Relaxed point defects in NbNi2Si2 (I4/mmm)

Each is one defect in a periodic cell, named by the atoms that it adds and removes. Nearby atoms may have rearranged, and its site needn't be the most stable one. Unless it was free, the lattice is the bulk crystal's, which may come from another functional.

One interstitial H atom (HNb2Ni4Si4), relaxed in r2SCAN with the lattice free:
11
Lattice="3.5931 3.5931 0 -1.8008 1.8008 5.0197 7.2121 -7.2121 -10.0329" pbc="T T T"
Ni 7.191 -5.385 -7.478
Ni 8.978 -3.599 -7.478
Si 7.192 -3.6 -6.142
Nb 8.975 -1.79 -5.049
Si 7.243 -0.057 -3.83
Ni 3.593 -1.776 -2.475
Ni 5.368 -0.001 -2.475
Si 5.359 1.827 -1.105
Nb 3.578 0.014 0.008
Si 1.763 1.83 1.183
H 4.143 3.042 1.717
